Relaxed surfaces of Zr2Ni3Si5 (Ibam)

Miller indices refer to the conventional cell with roughly a = 9.2 Å, b = 10.9 Å, c = 5.3 Å. A slab's termination, or an adsorbate's site, needn't be the most stable one. Unless it was free, the lattice is the bulk crystal's, which may come from another functional.

A (010) slab (12 Ni, 20 Si and 8 Zr atoms), relaxed in r2SCAN:
40
Lattice="5.4658 0 0 0 9.4914 0 0 0 26.019" pbc="T T F"
Si 1.366 0 7.659
Si 4.099 0 7.659
Ni 0 1.429 8.837
Ni 2.733 8.062 8.837
Zr 2.733 2.288 9.083
Zr 0 7.203 9.083
Si 0 3.583 9.179
Si 2.733 5.908 9.179
Si 1.366 0 10.112
Si 4.099 0 10.112
Ni 1.366 4.746 10.548
Ni 4.099 4.746 10.548
Ni 2.733 1 11.641
Si 2.733 3.209 11.57
Si 0 6.282 11.57
Ni 0 8.491 11.641
Zr 0 2.313 11.78
Zr 2.733 7.179 11.78
Si 1.366 4.746 12.903
Si 4.099 4.746 12.903
Si 1.366 0 13.116
Si 4.099 0 13.116
Zr 2.733 2.433 14.239
Zr 0 7.059 14.239
Si 0 1.536 14.449
Ni 0 3.746 14.378
Ni 2.733 5.746 14.378
Si 2.733 7.955 14.449
Ni 1.366 0 15.472
Ni 4.099 0 15.472
Si 1.366 4.746 15.907
Si 4.099 4.746 15.907
Si 2.733 1.162 16.84
Si 0 8.329 16.84
Zr 0 2.458 16.936
Zr 2.733 7.034 16.936
Ni 2.733 3.317 17.182
Ni 0 6.175 17.182
Si 1.366 4.746 18.36
Si 4.099 4.746 18.36

A (130) slab (24 Ni, 40 Si and 16 Zr atoms), relaxed in r2SCAN with the first 34 atoms held:
80
Lattice="5.4658 0 0 2.7329 15.1955 0 0 0 28.5956" pbc="T T F"
Ni 2.733 10.534 11.759
Ni 4.099 14.461 11.833
Ni 6.832 14.461 11.833
Ni 5.466 3.194 11.907
Zr 2.733 2.118 12.257
Si 5.466 1.063 12.374
Ni 5.466 8.488 12.522
Si 1.366 4.71 12.848
Si 4.099 4.71 12.848
Zr 2.733 7.446 12.961
Si 5.466 13.458 13.419
Si 4.099 10.015 13.491
Si 6.832 10.015 13.491
Si 5.466 6.573 13.564
Zr 2.733 12.584 14.021
Si 1.366 0.125 14.135
Si 4.099 0.125 14.135
Ni 5.466 11.542 14.461
Si 2.733 3.771 14.609
Zr 5.466 2.716 14.726
Ni 2.733 1.641 15.076
Ni 1.366 5.569 15.15
Ni 4.099 5.569 15.15
Ni 2.733 9.496 15.224
Zr 5.466 8.421 15.574
Si 2.733 7.366 15.691
Ni 2.733 14.791 15.839
Si 4.099 11.013 16.165
Si 6.832 11.013 16.165
Zr 5.466 13.749 16.279
Si 5.466 4.565 16.736
Si 1.366 1.122 16.809
Si 4.099 1.122 16.809
Si 2.733 12.875 16.881
Si 1.42 2.78 7.63
Si 4.046 2.78 7.63
Si 5.466 6.532 7.815
Ni 5.466 4.395 8.334
Zr 2.733 5.282 8.259
Si 5.466 9.909 8.56
Ni 4.123 8.082 8.709
Ni 6.808 8.082 8.709
Ni 5.466 12.074 8.721
Zr 2.733 10.926 9.091
Si 3.955 13.573 9.31
Si 6.976 13.573 9.31
Ni 2.733 2.12 9.351
Zr 5.466 1.154 9.635
Si 1.294 3.699 10.081
Si 4.171 3.699 10.081
Si 2.733 0.124 10.19
Si 2.733 7.143 10.174
Zr 5.466 6.26 10.773
Si 4.158 9.062 10.763
Si 6.774 9.062 10.763
Ni 2.733 5.138 11.127
Si 2.733 12.693 11.26
Zr 5.466 11.622 11.409
Zr 2.733 3.708 17.288
Si 1.419 6.424 17.518
Si 4.047 6.424 17.518
Ni 5.466 2.637 17.694
Si 5.466 10.066 17.883
Zr 2.733 9.005 18.016
Ni 5.466 7.925 18.348
Ni 4.095 11.861 18.412
Ni 6.836 11.861 18.412
Ni 2.733 0.55 18.665
Zr 2.733 14.792 18.742
Si 5.466 13.54 19.109
Ni 2.733 5.921 19.336
Zr 5.466 4.858 19.445
Si 1.263 2.089 19.514
Si 4.202 2.089 19.514
Si 2.733 10.998 20.08
Si 2.733 3.865 20.174
Si 4.28 7.382 20.331
Si 6.651 7.382 20.331
Zr 5.466 9.91 20.422
Ni 2.733 8.935 20.789
